Relaxed surfaces of GaSeI (I41/a)

Miller indices refer to the conventional cell with roughly a = 18.6 Å, c = 9.7 Å. A slab's termination, or an adsorbate's site, needn't be the most stable one. Unless it was free, the lattice is the bulk crystal's, which may come from another functional.

A (100) slab (32 Ga, 32 I and 32 Se atoms), relaxed in r2SCAN:
96
Lattice="9.6571 0 0 0 18.7694 0 0 0 31.5715" pbc="T T F"
I 0.534 7.804 7.048
I 9.123 17.189 7.048
I 5.556 1.605 7.057
I 4.101 10.99 7.057
Se 2.471 0.007 8.957
Se 7.187 9.391 8.957
Ga 4.836 0.59 9.227
I 1.9 3.945 9.173
I 6.533 5.436 9.233
Ga 4.821 9.975 9.227
I 7.757 13.33 9.173
I 3.125 14.821 9.233
Ga 1.216 8.517 9.344
Ga 8.441 17.901 9.344
Se 8.481 1.545 9.625
Se 3.556 7.862 9.614
Se 1.176 10.93 9.625
Se 6.101 17.246 9.614
Ga 1.2 1.757 10.174
Ga 8.457 11.142 10.174
Ga 7.253 7.501 10.464
Ga 2.404 16.885 10.464
Se 4.889 2.147 11.08
Se 9.616 7.244 11.061
Se 4.768 11.532 11.08
Se 0.041 16.629 11.061
Ga 7.235 1.893 11.747
Ga 2.422 11.277 11.747
Ga 3.616 7.631 12.028
Ga 6.041 17.015 12.028
Se 1.255 1.503 12.588
Se 5.989 7.884 12.587
Se 8.402 10.887 12.588
Se 3.669 17.269 12.587
Ga 3.621 0.918 12.82
Ga 6.036 10.303 12.82
I 7.939 3.957 12.995
I 2.951 5.422 13.004
Ga 0.008 8.76 12.954
I 1.718 13.342 12.995
I 6.706 14.807 13.004
Ga 9.649 18.144 12.954
Se 2.36 9.379 13.253
Se 7.297 18.764 13.253
I 4.296 1.885 15.03
I 8.938 7.531 15.023
I 5.361 11.27 15.03
I 0.719 16.916 15.023
I 8.938 1.854 16.549
I 4.296 7.499 16.541
I 0.719 11.238 16.549
I 5.361 16.884 16.541
Se 2.36 0.006 18.319
Se 7.297 9.39 18.319
Ga 0.008 0.625 18.617
I 2.951 3.962 18.567
I 7.939 5.427 18.576
Ga 9.649 10.01 18.617
I 6.706 13.347 18.567
I 1.718 14.812 18.576
Ga 3.621 8.467 18.751
Ga 6.036 17.851 18.751
Se 5.989 1.501 18.985
Se 1.255 7.882 18.983
Se 3.669 10.885 18.985
Se 8.402 17.267 18.983
Ga 3.616 1.754 19.544
Ga 6.041 11.139 19.544
Ga 7.235 7.492 19.825
Ga 2.422 16.877 19.825
Se 9.616 2.14 20.511
Se 4.889 7.237 20.491
Se 0.041 11.525 20.511
Se 4.768 16.622 20.491
Ga 7.253 1.884 21.107
Ga 2.404 11.269 21.107
Ga 1.2 7.628 21.398
Ga 8.457 17.013 21.398
Se 8.481 7.84 21.946
Se 1.176 17.224 21.946
Se 3.556 1.523 21.957
Se 6.101 10.908 21.957
Ga 1.216 0.868 22.227
Ga 8.441 10.253 22.227
I 6.533 3.949 22.338
Ga 4.836 8.794 22.344
I 3.125 13.333 22.338
Ga 4.821 18.179 22.344
I 1.9 5.44 22.399
I 7.757 14.824 22.399
Se 2.471 9.378 22.615
Se 7.187 18.763 22.615
I 0.534 1.58 24.524
I 5.556 7.779 24.514
I 9.123 10.965 24.524
I 4.101 17.164 24.514

A (110) slab (16 Ga, 16 I and 16 Se atoms), relaxed in r2SCAN:
48
Lattice="9.6571 0 0 4.8285 13.2719 0 0 0 29.1772" pbc="T T F"
I 10.185 5.074 7.335
I 6.513 1.513 7.35
Se 3.569 3.323 9.185
Ga 10.88 3.955 9.458
Ga 7.237 2.38 9.578
I 4.128 7.341 9.641
I 7.774 12.558 9.622
Se 9.62 1.842 9.781
Se 7.173 4.787 9.785
Ga 4.826 5.069 10.422
Ga 3.623 1.433 10.706
Se 5.968 1.181 11.361
Se 10.83 5.446 11.371
Ga 8.448 5.184 11.883
Ga 9.672 1.547 12.186
I 7.731 7.444 12.691
I 13.777 12.48 12.737
Se 2.37 1.771 12.818
Se 4.769 4.842 12.834
Ga 2.425 4.18 13.105
Ga 6.029 2.74 13.215
Se 8.403 3.311 13.428
I 3.107 8.505 13.733
I 9.13 11.399 13.71
I 11.378 4.767 15.444
I 5.356 1.873 15.467
Se 6.083 9.961 15.75
Ga 8.456 10.532 15.962
Ga 12.06 9.092 16.073
Se 9.717 8.43 16.343
I 0.709 0.792 16.441
Se 12.116 11.501 16.36
I 6.754 5.828 16.486
Ga 4.814 11.725 16.991
Ga 6.038 8.088 17.294
Se 3.655 7.826 17.806
Se 8.518 12.091 17.817
Ga 10.863 11.839 18.472
Ga 9.66 8.203 18.755
Se 7.312 8.485 19.393
Se 4.865 11.43 19.396
I 10.358 5.931 19.536
I 6.712 0.714 19.556
Ga 7.249 10.891 19.599
Ga 3.606 9.317 19.719
Se 10.917 9.949 19.992
I 4.301 8.198 21.842
I 7.973 11.759 21.827
